Relaxed surfaces of RbKLi2O2 (Pcca)

Miller indices refer to the conventional cell with roughly a = 6.4 Å, b = 8.8 Å, c = 6.4 Å. A slab's termination, or an adsorbate's site, needn't be the most stable one. Unless it was free, the lattice is the bulk crystal's, which may come from another functional.

A (010) slab (8 K, 16 Li, 16 O and 8 Rb atoms), relaxed in r2SCAN+rVV10:
48
Lattice="6.3849 0 0 0 6.4168 0 0 0 32.2442" pbc="T T F"
Rb 1.596 0 7.996
Rb 4.789 3.208 7.996
Li 5.569 0.79 9.535
Li 2.377 2.419 9.535
Li 0.816 3.998 9.535
Li 4.008 5.627 9.535
O 3.693 1.087 9.602
O 0.5 2.121 9.602
O 2.692 4.296 9.602
O 5.885 5.33 9.602
K 1.596 0 11.123
K 4.789 3.208 11.123
K 4.789 0 12.291
K 1.596 3.208 12.291
Li 2.393 0.808 13.821
O 0.512 1.07 13.81
O 3.705 2.138 13.81
Li 5.585 2.4 13.821
Li 3.992 4.016 13.821
O 5.873 4.279 13.81
O 2.68 5.347 13.81
Li 0.8 5.609 13.821
Rb 4.789 0 15.451
Rb 1.596 3.208 15.451
Rb 1.596 0 16.793
Rb 4.789 3.208 16.793
Li 5.585 0.808 18.424
O 3.705 1.07 18.435
O 0.512 2.138 18.435
Li 2.393 2.4 18.424
Li 0.8 4.016 18.424
O 2.68 4.279 18.435
O 5.873 5.347 18.435
Li 3.992 5.609 18.424
K 1.596 0 19.953
K 4.789 3.208 19.953
K 4.789 0 21.121
K 1.596 3.208 21.121
O 0.5 1.087 22.642
O 3.693 2.121 22.642
O 5.885 4.296 22.642
O 2.692 5.33 22.642
Li 2.377 0.79 22.71
Li 5.569 2.419 22.71
Li 4.008 3.998 22.71
Li 0.816 5.627 22.71
Rb 4.789 0 24.248
Rb 1.596 3.208 24.248

A (010) slab (12 K, 24 Li, 24 O and 12 Rb atoms), relaxed in r2SCAN+rVV10 with the first 28 atoms held:
72
Lattice="6.3849 0 0 0 6.4168 0 0 0 41.0767" pbc="T T F"
Rb 4.789 0 15.462
Rb 1.596 3.208 15.462
Rb 1.596 0 16.782
Rb 4.789 3.208 16.782
Li 5.585 0.807 18.424
O 3.705 1.071 18.429
O 0.512 2.137 18.429
Li 2.392 2.402 18.424
Li 0.8 4.015 18.424
O 2.68 4.28 18.429
O 5.873 5.346 18.429
Li 3.993 5.61 18.424
K 1.596 0 19.932
K 4.789 3.208 19.932
K 4.789 0 21.145
K 1.596 3.208 21.145
O 0.512 1.071 22.648
O 3.705 2.137 22.648
O 5.873 4.28 22.648
O 2.68 5.346 22.648
Li 2.392 0.807 22.653
Li 5.585 2.402 22.653
Li 3.993 4.015 22.653
Li 0.8 5.61 22.653
Rb 4.789 0 24.294
Rb 1.596 3.208 24.294
Rb 1.596 0 25.615
Rb 4.789 3.208 25.615
Rb 1.596 0 7.996
Rb 4.789 3.208 7.996
Li 5.569 0.79 9.535
Li 2.377 2.419 9.535
Li 0.816 3.998 9.535
Li 4.008 5.627 9.535
O 3.693 1.087 9.602
O 0.5 2.121 9.602
O 2.692 4.296 9.602
O 5.885 5.33 9.602
K 1.596 0 11.123
K 4.789 3.208 11.123
K 4.789 0 12.291
K 1.596 3.208 12.291
Li 2.393 0.808 13.821
O 0.512 1.07 13.81
O 3.705 2.138 13.81
Li 5.585 2.4 13.821
Li 3.992 4.016 13.821
O 5.873 4.279 13.81
O 2.68 5.347 13.81
Li 0.8 5.609 13.821
Li 5.585 0.808 27.256
O 3.705 1.07 27.267
O 0.512 2.138 27.267
Li 2.393 2.4 27.256
Li 0.8 4.016 27.256
O 2.68 4.279 27.267
O 5.873 5.347 27.267
Li 3.992 5.609 27.256
K 1.596 0 28.785
K 4.789 3.208 28.785
K 4.789 0 29.953
K 1.596 3.208 29.953
Li 2.377 0.79 31.542
O 0.5 1.087 31.475
O 3.693 2.121 31.475
Li 5.569 2.419 31.542
Li 4.008 3.998 31.542
O 5.885 4.296 31.475
O 2.692 5.33 31.475
Li 0.816 5.627 31.542
Rb 4.789 0 33.081
Rb 1.596 3.208 33.081
